Relaxed structures: AgZn2GaS4

The Zn and Ag atoms of AgZn2GaS4 were arranged in different patterns on the sites that they share. All patterns used one cell of 16 atoms with 6 of these sites, and the atoms and the lattice relaxed.

AgZn2GaS4 (Fmm2), relaxed in HSE06 (VASP):
{"group": "Fmm2", "cell": {"a": 7.89, "b": 7.89, "c": 10.682}, "sites": [["Ag", "4a", 0, 0, 0.9999], ["Ga", "4a", 0, 0, 0.5], ["S", "8c", 0, 0.2307, 0.6291], ["S", "8d", 0.2307, 0, 0.3709], ["Zn", "8b", 0.25, 0.25, 0.25]]}

AgZn2GaS4 (Fmm2), relaxed in PBEsol (VASP):
{"group": "Fmm2", "cell": {"a": 7.771, "b": 7.774, "c": 10.622}, "sites": [["Ag", "4a", 0, 0, 0], ["Ga", "4a", 0, 0, 0.5], ["S", "8c", 0, 0.2344, 0.6292], ["S", "8d", 0.2344, 0, 0.3708], ["Zn", "8b", 0.25, 0.25, 0.25]]}

AgZn2GaS4 (Fmm2), relaxed in r2SCAN (VASP):
{"group": "Fmm2", "cell": {"a": 7.845, "b": 7.849, "c": 10.64}, "sites": [["Ag", "4a", 0, 0, 0.9999], ["Ga", "4a", 0, 0, 0.5001], ["S", "8c", 0, 0.2317, 0.6296], ["S", "8d", 0.2316, 0, 0.3703], ["Zn", "8b", 0.25, 0.25, 0.2501]]}

AgZn2GaS4 (C2), relaxed in HSE06 (VASP):
{"group": "C2", "cell": {"a": 7.748, "b": 11.075, "c": 5.479, "beta": 135.0}, "sites": [["Ag", "2b", 0, 0.7501, 0.5], ["Ga", "2a", 0, 0.5, 0], ["S", "4c", 0.2301, 0.3827, 0.9719], ["S", "4c", 0.2419, 0.1173, 0.5117], ["Zn", "2a", 0, 0, 0], ["Zn", "2b", 0, 0.25, 0.5]]}

AgZn2GaS4 (C2), relaxed in PBEsol (VASP):
{"group": "C2", "cell": {"a": 7.663, "b": 10.927, "c": 5.419, "beta": 134.99}, "sites": [["Ag", "2b", 0, 0.75, 0.5], ["Ga", "2a", 0, 0.5, 0], ["S", "4c", 0.2339, 0.381, 0.4926], ["S", "4c", 0.2413, 0.119, 0.9753], ["Zn", "2a", 0, 0, 0], ["Zn", "2b", 0, 0.25, 0.5]]}

AgZn2GaS4 (C2), relaxed in r2SCAN (VASP):
{"group": "C2", "cell": {"a": 7.714, "b": 11.01, "c": 5.454, "beta": 134.99}, "sites": [["Ag", "2b", 0, 0.7498, 0.5], ["Ga", "2a", 0, 0.5001, 0], ["S", "4c", 0.2311, 0.3822, 0.4906], ["S", "4c", 0.2402, 0.1177, 0.9713], ["Zn", "2a", 0, 0.9999, 0], ["Zn", "2b", 0, 0.2502, 0.5]]}

AgZn2GaS4 (Aem2), relaxed in PBEsol (VASP) (doubtful: the result may have an error that comes from the set-up or the analysis):
{"group": "Aem2", "cell": {"a": 7.66, "b": 7.586, "c": 11.077}, "sites": [["Ag", "4b", 0.5, 0, 0.0025], ["Ga", "4c", 0.2477, 0.25, 0.2492], ["S", "4c", 0.0014, 0.25, 0.3773], ["S", "4c", 0.4935, 0.25, 0.3586], ["S", "8d", 0.237, 0.0031, 0.1304], ["Zn", "4a", 0, 0, 0.0023], ["Zn", "4c", 0.2528, 0.25, 0.7494]]}

AgZn2GaS4 (Aem2), relaxed in r2SCAN (VASP):
{"group": "Aem2", "cell": {"a": 7.712, "b": 7.618, "c": 11.182}, "sites": [["Ag", "4b", 0.5, 0, 0.0031], ["Ga", "4c", 0.2466, 0.25, 0.2494], ["S", "4c", 0.0022, 0.25, 0.3774], ["S", "4c", 0.4925, 0.25, 0.3558], ["S", "8d", 0.2347, 0.0041, 0.1315], ["Zn", "4a", 0, 0, 0.0025], ["Zn", "4c", 0.2528, 0.25, 0.7489]]}

AgZn2GaS4 (Ama2), relaxed in PBEsol (VASP) (doubtful: the result may have an error that comes from the set-up or the analysis):
{"group": "Ama2", "cell": {"a": 7.617, "b": 7.67, "c": 11.061}, "sites": [["Ag", "4a", 0, 0, 0.9962], ["Ga", "4b", 0.25, 0.235, 0.2506], ["S", "4b", 0.25, 0.4933, 0.1292], ["S", "4b", 0.25, 0.4999, 0.6336], ["S", "8c", 0.0037, 0.2408, 0.3702], ["Zn", "4a", 0, 0, 0.499], ["Zn", "4b", 0.25, 0.2565, 0.751]]}

AgZn2GaS4 (Ama2), relaxed in r2SCAN (VASP):
{"group": "Ama2", "cell": {"a": 7.653, "b": 7.72, "c": 11.163}, "sites": [["Ag", "4a", 0, 0, 0.9961], ["Ga", "4b", 0.25, 0.2347, 0.2506], ["S", "4b", 0.25, 0.0001, 0.1359], ["S", "4b", 0.25, 0.4917, 0.1293], ["S", "8c", 0.0047, 0.2396, 0.3692], ["Zn", "4a", 0, 0, 0.4984], ["Zn", "4b", 0.25, 0.2559, 0.7512]]}
